Relaxed surfaces of Zn2GeS4 (Pmn21)

Miller indices refer to the conventional cell with roughly a = 7.6 Å, b = 6.5 Å, c = 6.1 Å. A slab's termination, or an adsorbate's site, needn't be the most stable one. Unless it was free, the lattice is the bulk crystal's, which may come from another functional.

A (110) slab (6 Ge, 24 S and 12 Zn atoms), relaxed in r2SCAN:
42
Lattice="6.1175 0 0 0 9.948 0 0 0 27.6307" pbc="T T F"
S 0.778 2.34 6.924
S 3.805 9.816 7.252
Zn 5.9 0.504 7.741
S 0.736 5.731 8.087
Ge 0.049 3.626 8.496
S 3.897 3.583 8.451
Zn 2.915 5.585 8.712
Ge 3.098 9.24 9.205
S 0.875 9.192 9.317
Zn 0.014 7.118 9.839
S 3.809 7.222 9.934
Zn 3.065 2.725 10.484
S 0.724 2.854 10.482
S 3.888 0.597 10.853
S 0.83 6.378 11.903
S 3.776 4.167 12.208
Zn 6.114 4.217 12.217
Zn 3.074 9.813 12.919
S 0.726 9.766 12.991
S 3.908 7.701 13.436
Ge 0.014 7.723 13.485
Ge 3.073 3.331 14.145
S 0.849 3.353 14.194
S 3.784 1.288 14.639
Zn 0.015 1.241 14.712
Zn 3.056 6.837 15.414
S 0.717 6.887 15.423
S 3.889 4.676 15.728
S 0.829 0.509 16.777
S 3.783 8.2 17.149
Zn 0.007 8.329 17.147
S 0.751 3.831 17.697
Zn 3.073 3.936 17.792
S 3.934 1.862 18.314
Ge 0.039 1.814 18.425
Zn 5.973 5.469 18.919
Ge 3.107 7.428 19.135
S 0.838 7.471 19.179
S 3.795 5.323 19.544
Zn 2.841 0.602 19.889
S 0.746 1.238 20.379
S 3.837 8.714 20.706

A (101) slab (6 Ge, 24 S and 12 Zn atoms), relaxed in r2SCAN with the first 14 atoms held:
42
Lattice="6.35 0 0 0 9.8012 0 0 0 26.9676" pbc="T T F"
S 1.078 4.38 11.75
S 5.272 9.281 11.75
Zn 4.287 1.515 12.302
Zn 2.063 6.415 12.302
S 2.061 1.077 12.866
S 4.289 5.977 12.866
Ge 1.121 2.99 13.49
Ge 5.229 7.89 13.49
S 5.395 2.487 14.119
S 0.955 7.388 14.119
Zn 4.287 4.474 14.666
Zn 2.063 9.375 14.666
S 2.061 4.021 15.218
S 4.289 8.922 15.218
S 5.116 3.184 6.886
S 1.234 8.085 6.886
S 2.042 4.813 8.024
S 4.308 9.714 8.024
Zn 2.014 0.012 8.077
Zn 4.336 4.912 8.077
Ge 5.185 1.879 8.609
Ge 1.165 6.779 8.609
S 0.879 1.409 9.42
S 5.471 6.31 9.42
Zn 2.014 3.382 9.869
Zn 4.336 8.283 9.869
S 4.243 2.874 10.388
S 2.107 7.775 10.388
S 1.06 0.546 16.534
S 5.29 5.447 16.534
Zn 2.021 2.58 17.08
Zn 4.329 7.481 17.08
S 4.295 2.196 17.534
S 2.055 7.097 17.534
Ge 5.189 4.106 18.329
Ge 1.161 9.006 18.329
S 0.923 3.54 18.948
S 5.427 8.441 18.948
Zn 4.076 0.478 19.005
Zn 2.274 5.379 19.005
S 2.138 0.061 20.061
S 4.212 4.962 20.061

A (010) slab (4 Ge, 16 S and 8 Zn atoms), relaxed in r2SCAN:
28
Lattice="6.1175 0 0 0 7.6577 0 0 0 24.4152" pbc="T T F"
S 3.787 1.904 6.847
S 3.787 5.754 6.847
S 0.953 0 7.331
Zn 5.893 1.921 7.502
Zn 5.893 5.737 7.502
Ge 3.173 0 7.714
S 0.89 3.829 8.162
S 3.809 0 9.903
S 3.935 3.829 10.106
Ge 0.038 3.829 10.24
Zn 3.085 1.88 11.043
Zn 3.085 5.778 11.043
S 0.73 1.927 11.124
S 0.73 5.731 11.124
S 3.789 1.902 13.292
S 3.789 5.756 13.292
Zn 0.026 1.949 13.372
Zn 0.026 5.708 13.372
Ge 3.096 0 14.175
S 0.876 0 14.309
S 0.75 3.829 14.512
S 3.949 0 16.254
Ge 0.114 3.829 16.701
Zn 2.834 1.908 16.913
Zn 2.834 5.75 16.913
S 4.012 3.829 17.084
S 0.728 1.925 17.569
S 0.728 5.733 17.569

A (211) slab (8 Ge, 32 S and 16 Zn atoms), relaxed in r2SCAN with the first 20 atoms held:
56
Lattice="8.8174 0 0 -0.3286 11.6738 0 0 0 25.8852" pbc="T T F"
Zn 2.762 8.162 10.929
Zn 7.335 2.352 10.96
Ge 5.05 5.248 10.952
Zn 3.611 1.828 11.361
Zn 7.855 7.691 11.392
Ge 5.557 10.597 11.376
S 4.719 0.267 12.705
S 0.146 6.143 12.75
S 6.494 9.072 12.702
S 2.32 3.157 12.77
S 5.236 5.609 13.135
S 2.89 8.46 13.234
S 0.663 11.485 13.181
S 7.569 2.573 13.277
Ge 0.806 1.923 13.842
Zn 7.335 4.837 13.819
Zn 2.762 10.701 13.85
Zn 3.611 4.366 14.282
Ge 1.313 7.271 14.266
Zn 7.855 10.176 14.251
S 0.05 1.17 6.894
S 2.169 9.499 7.008
S 2.846 3.391 7.281
S 0.589 6.335 7.338
S 7.251 9.147 7.433
Ge 0.454 8.526 7.93
Zn 7.611 11.24 8.12
Ge 1.321 2.211 8.29
Zn 2.375 5.277 8.343
Zn 2.709 10.66 8.828
Zn 8.12 5.324 8.892
S 2.201 0.794 9.836
S 0.191 3.504 9.829
S 6.485 6.551 9.832
S 4.398 9.456 9.859
S 0.673 8.824 10.182
S 7.382 0.145 10.298
S 5.243 3.152 10.269
S 2.996 5.908 10.435
S 4.753 2.893 15.649
S 2.212 5.732 15.608
S 0.117 8.594 15.616
S 6.494 11.463 15.577
S 5.105 8.258 15.878
S 0.98 2.249 16.041
S 7.476 5.102 16.138
Zn 7.109 7.309 16.091
S 2.974 10.875 16.2
Zn 3.147 1.422 16.254
Zn 7.765 1.344 16.886
Zn 3.935 6.602 16.873
Ge 5.093 10.306 16.972
Ge 5.852 3.98 17.342
S 4.632 5.311 18.54
S 6.857 2.498 18.554
S 5.418 10.411 18.989
